Relaxed surfaces of Ag16SbY15Se32 (P1)

Miller indices refer to the conventional cell with roughly a = 10.9 Å, b = 15.4 Å, c = 10.9 Å, alpha = 106.2°, beta = 102.3°, gamma = 106.2°. A slab's termination, or an adsorbate's site, needn't be the most stable one. Unless it was free, the lattice is the bulk crystal's, which may come from another functional.

A (1-10) slab (32 Ag, 2 Sb, 64 Se and 30 Y atoms), relaxed in PBEsol with the first 82 atoms held:
128
Lattice="10.7379 0 0 4.0599 14.5441 0 0 0 36.2568" pbc="T T F"
Se 10.034 11.237 11.933
Y 2.176 1.869 12.106
Y 5.613 5.576 12.305
Ag 8.243 9.336 12.324
Se 4.649 0.53 12.388
Se 11.845 7.827 12.537
Ag 10.269 5.671 12.822
Se 3.118 4.373 13
Se 13.47 11.177 13.548
Ag 10.253 13.264 13.631
Se 8.34 0.34 13.836
Ag 4.897 2.683 13.987
Se 4.809 7.678 14.005
Y 4.204 13.522 14.092
Se 7.073 4.159 14.259
Y 10.998 9.965 14.264
Se 6.688 12.194 14.376
Y 9.583 2.798 14.517
Y 2.283 6.489 14.741
Ag 4.904 10.249 14.714
Se 1.308 1.469 14.818
Se 8.52 8.747 14.947
Ag 6.924 6.6 15.269
Se 10.518 5.305 15.43
Se 10.182 12.065 15.98
Ag 6.926 14.227 16.077
Se 5.024 1.268 16.268
Ag 1.553 3.611 16.436
Se 12.228 8.6 16.44
Y 11.612 14.453 16.515
Se 3.745 5.071 16.693
Sb 7.706 10.816 16.678
Se 14.109 13.103 16.8
Y 6.263 3.723 16.962
Se 8.733 2.383 17.247
Y 9.703 7.41 17.187
Ag 12.348 11.177 17.202
Se 5.17 9.701 17.378
Ag 3.626 7.523 17.68
Se 7.194 6.235 17.867
Se 6.829 13.008 18.435
Ag 10.291 0.577 18.493
Se 1.694 2.192 18.713
Y 4.226 0.819 18.941
Ag 8.961 4.534 18.864
Se 8.905 9.541 18.879
Se 11.157 5.996 19.125
Y 4.332 11.836 19.132
Se 10.797 14.026 19.225
Y 2.942 4.644 19.399
Y 6.359 8.372 19.588
Se 5.406 3.307 19.683
Ag 8.999 12.155 19.679
Se 12.595 10.63 19.828
Ag 11.092 8.439 20.112
Se 3.87 7.163 20.289
Ag 6.971 1.507 20.906
Se 14.231 13.949 20.863
Se 9.113 3.122 21.141
Ag 5.653 5.468 21.279
Se 5.571 10.473 21.307
Y 0.904 1.755 21.4
Se 7.833 6.945 21.541
Y 11.729 12.757 21.57
Se 3.405 0.406 21.661
Y 10.345 5.582 21.834
Y 3.045 9.288 22.033
Se 2.081 4.243 22.116
Ag 5.675 13.049 22.052
Se 9.277 11.54 22.265
Ag 7.7 9.384 22.55
Se 11.288 8.086 22.728
Se 6.841 0.346 23.276
Ag 3.624 2.433 23.359
Se 5.772 4.053 23.564
Ag 2.328 6.396 23.716
Se 12.978 11.391 23.733
Y 8.314 2.691 23.821
Se 4.505 7.872 23.987
Y 8.429 13.678 23.992
Se 10.797 1.363 24.104
Y 7.015 6.511 24.245
Se 8.027 5.781 7.758
Se 9.484 9.289 8.325
Ag 5.895 4.965 8.892
Ag 7.626 10.842 9.012
Se 8.242 13.253 8.965
Y 10.724 11.826 9.31
Se 2.884 2.273 9.395
Y 7.232 7.883 9.373
Se 13.158 10.41 9.492
Se 11.916 14.302 9.565
Y 5.322 1.022 9.808
Y 8.777 4.545 10.042
Se 4.516 6.949 10.016
Ag 3.497 4.53 10.269
Ag 11.084 8.982 10.364
Se 6.557 3.3 10.836
Se 6.132 10.12 10.964
Ag 13.491 12.53 11.002
Ag 8.532 1.434 11.442
Se 4.965 13.961 11.442
Se 8.189 6.702 11.653
Y 3.508 9.147 11.711
Y 7.407 12.615 11.652
Se 10.46 3.238 11.767
Ag 13.222 13.956 24.077
Se 9.421 5.224 24.542
Ag 11.686 3.79 24.64
Y 10.591 10.134 24.662
Se 5.788 12.604 24.696
Se 8.075 9.051 25.145
Ag 4.094 10.269 25.274
Se 3.657 1.215 25.734
Ag 11.247 6.552 25.842
Ag 6.379 0.206 26.226
Y 5.164 3.548 26.153
Se 9.628 12.314 26.159
Se 2.582 4.836 26.365
Se 7.597 2.353 26.557
Y 3.649 7.392 26.592
Se 12.007 8.818 26.626
Sb 5.512 14.506 26.596
Y 7.019 11.284 26.742
Se 6.151 5.895 26.982
Ag 6.658 8.304 27.132
Se 4.788 9.853 27.746
Se 6.564 13.305 28.525
